Relaxed crystal structures

Ca2Ni3O8 (C2/m), relaxed in r2SCAN:
{"group": "C2/m", "cell": {"a": 10.89, "b": 5.73, "c": 4.876, "beta": 109.32}, "sites": [["Ca", "4i", 0.277, 0, 0.8338], ["Ni", "2a", 0, 0, 0], ["Ni", "4h", 0, 0.2529, 0.5], ["O", "4i", 0.0941, 0, 0.3996], ["O", "4i", 0.3991, 0, 0.5388], ["O", "8j", 0.0986, 0.2229, 0.8891]]}

Pb2Te3O8 (Cmcm), relaxed in r2SCAN:
{"group": "Cmcm", "cell": {"a": 19.704, "b": 7.147, "c": 18.869}, "sites": [["Pb", "8g", 0.1906, 0.0124, 0.25], ["Pb", "16h", 0.1921, 0.3691, 0.09], ["Te", "4c", 0, 0.1102, 0.25], ["Te", "8f", 0, 0.2956, 0.073], ["Te", "8g", 0.1121, 0.5651, 0.25], ["Te", "16h", 0.1143, 0.1548, 0.584], ["O", "8e", 0.0861, 0, 0], ["O", "8f", 0, 0.0888, 0.1359], ["O", "8g", 0.0724, 0.9445, 0.25], ["O", "8g", 0.1641, 0.3458, 0.25], ["O", "16h", 0.0728, 0.4258, 0.1126], ["O", "16h", 0.164, 0.3135, 0.6783], ["O", "16h", 0.1726, 0.0329, 0.1162], ["O", "16h", 0.1766, 0.3007, 0.5319]]}

Sn2Te3O8 (Cmcm), relaxed in r2SCAN:
{"group": "Cmcm", "cell": {"a": 20.274, "b": 7.067, "c": 18.503}, "sites": [["Sn", "8g", 0.1781, 0.0366, 0.25], ["Sn", "16h", 0.179, 0.3438, 0.0859], ["Te", "4c", 0, 0.1256, 0.25], ["Te", "8f", 0, 0.2852, 0.0648], ["Te", "8g", 0.1045, 0.5726, 0.25], ["Te", "16h", 0.106, 0.1582, 0.586], ["O", "8e", 0.0763, 0, 0], ["O", "8f", 0, 0.0909, 0.1351], ["O", "8g", 0.0712, 0.9582, 0.25], ["O", "8g", 0.1461, 0.3363, 0.25], ["O", "16h", 0.0726, 0.4176, 0.1037], ["O", "16h", 0.1548, 0.3081, 0.6768], ["O", "16h", 0.156, 0.0484, 0.1198], ["O", "16h", 0.1664, 0.2899, 0.5273]]}
